Relaxed surfaces of Sn2Hf4N2Ga (P63/mmc)

Miller indices refer to the conventional cell with roughly a = 3.2 Å, c = 34.3 Å. A slab's termination, or an adsorbate's site, needn't be the most stable one. Unless it was free, the lattice is the bulk crystal's, which may come from another functional.

A (0001) slab (2 Ga, 8 Hf, 4 N and 4 Sn atoms), relaxed in r2SCAN:
18
Lattice="3.2282 0 0 -1.6141 2.7957 0 0 0 47.4129" pbc="T T F"
Sn 1.614 0.932 7.45
Hf 0 1.864 10.01
N 0 0 11.248
Hf 1.614 0.932 12.511
Ga 0 1.864 14.694
Hf 1.614 0.932 16.877
N 0 0 18.139
Hf 0 1.864 19.38
Sn 1.614 0.932 21.933
Sn 0 1.864 25.48
Hf 1.614 0.932 28.033
N 0 0 29.274
Hf 0 1.864 30.535
Ga 1.614 0.932 32.719
Hf 0 1.864 34.902
N 0 0 36.165
Hf 1.614 0.932 37.403
Sn 0 1.864 39.962
